Relaxed structures from a DFT study of W on Mo's site in Mo (Im-3m)

They can include metastable forms and reference structures, such as a clean host or a free molecule. Learned potentials proposed many of the starting structures, and made any amorphous part.

A periodic cell (Mo215W), relaxed in r2SCAN:
216
Lattice="-9.4532 9.4532 9.4532 9.4532 -9.4532 9.4532 9.4532 9.4532 -9.4532" pbc="T T T"
Mo 7.876 7.876 -7.876
Mo 6.301 6.301 -6.301
Mo 9.453 6.301 -6.301
Mo 6.301 9.453 -6.301
Mo 4.727 4.727 -4.727
Mo 7.878 4.726 -4.726
Mo 11.029 4.726 -4.726
Mo 4.726 7.878 -4.726
Mo 7.878 7.878 -4.727
Mo 4.726 11.029 -4.726
Mo 3.152 3.152 -3.152
Mo 6.302 3.151 -3.151
Mo 9.453 3.151 -3.151
Mo 12.604 3.151 -3.151
Mo 3.151 6.302 -3.151
Mo 6.302 6.302 -3.151
Mo 9.453 6.302 -3.151
Mo 3.151 9.453 -3.151
Mo 6.302 9.453 -3.151
Mo 3.151 12.604 -3.151
Mo 1.577 1.577 -1.577
Mo 4.726 1.576 -1.576
Mo 7.877 1.575 -1.575
Mo 11.029 1.575 -1.575
Mo 14.18 1.576 -1.576
Mo 1.576 4.726 -1.576
Mo 4.727 4.727 -1.576
Mo 7.878 4.727 -1.575
Mo 11.029 4.727 -1.575
Mo 1.575 7.877 -1.575
Mo 4.727 7.878 -1.575
Mo 7.878 7.878 -1.576
Mo 1.575 11.029 -1.575
Mo 4.727 11.029 -1.575
Mo 1.576 14.18 -1.576
W 0 0 0
Mo 3.15 0 0
Mo 6.301 0 0
Mo 9.453 0 0
Mo 12.605 0 0
Mo 15.757 0 0
Mo 0 3.15 0
Mo 3.152 3.152 0
Mo 6.302 3.151 0
Mo 9.453 3.151 0
Mo 12.604 3.151 0
Mo 0 6.301 0
Mo 3.151 6.302 0
Mo 6.302 6.302 0
Mo 9.453 6.302 0
Mo 0 9.453 0
Mo 3.151 9.453 0
Mo 6.302 9.453 0
Mo 0 12.605 0
Mo 3.151 12.604 0
Mo 0 15.757 0
Mo 1.577 -1.577 1.577
Mo 4.726 -1.576 1.576
Mo 7.877 -1.575 1.575
Mo 11.029 -1.575 1.575
Mo 14.18 -1.576 1.576
Mo -1.577 1.577 1.577
Mo 1.577 1.577 1.577
Mo 4.726 1.576 1.576
Mo 7.877 1.575 1.575
Mo 11.029 1.575 1.575
Mo 14.18 1.576 1.576
Mo -1.576 4.726 1.576
Mo 1.576 4.726 1.576
Mo 4.727 4.727 1.576
Mo 7.878 4.727 1.575
Mo 11.029 4.727 1.575
Mo -1.575 7.877 1.575
Mo 1.575 7.877 1.575
Mo 4.727 7.878 1.575
Mo 7.878 7.878 1.576
Mo -1.575 11.029 1.575
Mo 1.575 11.029 1.575
Mo 4.727 11.029 1.575
Mo -1.576 14.18 1.576
Mo 1.576 14.18 1.576
Mo 0 0 3.15
Mo 3.152 -3.152 3.152
Mo 6.302 -3.151 3.151
Mo 9.453 -3.151 3.151
Mo 12.604 -3.151 3.151
Mo 3.152 0 3.152
Mo 6.302 0 3.151
Mo 9.453 0 3.151
Mo 12.604 0 3.151
Mo -3.152 3.152 3.152
Mo 0 3.152 3.152
Mo 3.152 3.152 3.152
Mo 6.302 3.151 3.151
Mo 9.453 3.151 3.151
Mo 12.604 3.151 3.151
Mo -3.151 6.302 3.151
Mo 0 6.302 3.151
Mo 3.151 6.302 3.151
Mo 6.302 6.302 3.151
Mo 9.453 6.302 3.151
Mo -3.151 9.453 3.151
Mo 0 9.453 3.151
Mo 3.151 9.453 3.151
Mo 6.302 9.453 3.151
Mo -3.151 12.604 3.151
Mo 0 12.604 3.151
Mo 3.151 12.604 3.151
Mo 4.727 -4.727 4.727
Mo 7.878 -4.726 4.726
Mo 11.029 -4.726 4.726
Mo 1.576 -1.576 4.726
Mo 4.727 -1.576 4.727
Mo 7.878 -1.575 4.727
Mo 11.029 -1.575 4.727
Mo -1.576 1.576 4.726
Mo 1.576 1.576 4.726
Mo 4.727 1.576 4.727
Mo 7.878 1.575 4.727
Mo 11.029 1.575 4.727
Mo -4.727 4.727 4.727
Mo -1.576 4.727 4.727
Mo 1.576 4.727 4.727
Mo 4.727 4.727 4.727
Mo 7.878 4.726 4.726
Mo 11.029 4.726 4.726
Mo -4.726 7.878 4.726
Mo -1.575 7.878 4.727
Mo 1.575 7.878 4.727
Mo 4.726 7.878 4.726
Mo 7.878 7.878 4.727
Mo -4.726 11.029 4.726
Mo -1.575 11.029 4.727
Mo 1.575 11.029 4.727
Mo 4.726 11.029 4.726
Mo 6.301 -6.301 6.301
Mo 9.453 -6.301 6.301
Mo 3.151 -3.151 6.302
Mo 6.302 -3.151 6.302
Mo 9.453 -3.151 6.302
Mo 0 0 6.301
Mo 3.151 0 6.302
Mo 6.302 0 6.302
Mo 9.453 0 6.302
Mo -3.151 3.151 6.302
Mo 0 3.151 6.302
Mo 3.151 3.151 6.302
Mo 6.302 3.151 6.302
Mo 9.453 3.151 6.302
Mo -6.301 6.301 6.301
Mo -3.151 6.302 6.302
Mo 0 6.302 6.302
Mo 3.151 6.302 6.302
Mo 6.301 6.301 6.301
Mo 9.453 6.301 6.301
Mo -6.301 9.453 6.301
Mo -3.151 9.453 6.302
Mo 0 9.453 6.302
Mo 3.151 9.453 6.302
Mo 6.301 9.453 6.301
Mo 7.876 -7.876 7.876
Mo 4.726 -4.726 7.878
Mo 7.878 -4.727 7.878
Mo 1.575 -1.575 7.877
Mo 4.727 -1.575 7.878
Mo 7.878 -1.576 7.878
Mo -1.575 1.575 7.877
Mo 1.575 1.575 7.877
Mo 4.727 1.575 7.878
Mo 7.878 1.576 7.878
Mo -4.726 4.726 7.878
Mo -1.575 4.727 7.878
Mo 1.575 4.727 7.878
Mo 4.726 4.726 7.878
Mo 7.878 4.727 7.878
Mo -7.876 7.876 7.876
Mo -4.727 7.878 7.878
Mo -1.576 7.878 7.878
Mo 1.576 7.878 7.878
Mo 4.727 7.878 7.878
Mo 7.876 7.876 7.876
Mo 6.301 -6.301 9.453
Mo 3.151 -3.151 9.453
Mo 6.302 -3.151 9.453
Mo 0 0 9.453
Mo 3.151 0 9.453
Mo 6.302 0 9.453
Mo -3.151 3.151 9.453
Mo 0 3.151 9.453
Mo 3.151 3.151 9.453
Mo 6.302 3.151 9.453
Mo -6.301 6.301 9.453
Mo -3.151 6.302 9.453
Mo 0 6.302 9.453
Mo 3.151 6.302 9.453
Mo 6.301 6.301 9.453
Mo 4.726 -4.726 11.029
Mo 1.575 -1.575 11.029
Mo 4.727 -1.575 11.029
Mo -1.575 1.575 11.029
Mo 1.575 1.575 11.029
Mo 4.727 1.575 11.029
Mo -4.726 4.726 11.029
Mo -1.575 4.727 11.029
Mo 1.575 4.727 11.029
Mo 4.726 4.726 11.029
Mo 3.151 -3.151 12.604
Mo 0 0 12.605
Mo 3.151 0 12.604
Mo -3.151 3.151 12.604
Mo 0 3.151 12.604
Mo 3.151 3.151 12.604
Mo 1.576 -1.576 14.18
Mo -1.576 1.576 14.18
Mo 1.576 1.576 14.18
Mo 0 0 15.757
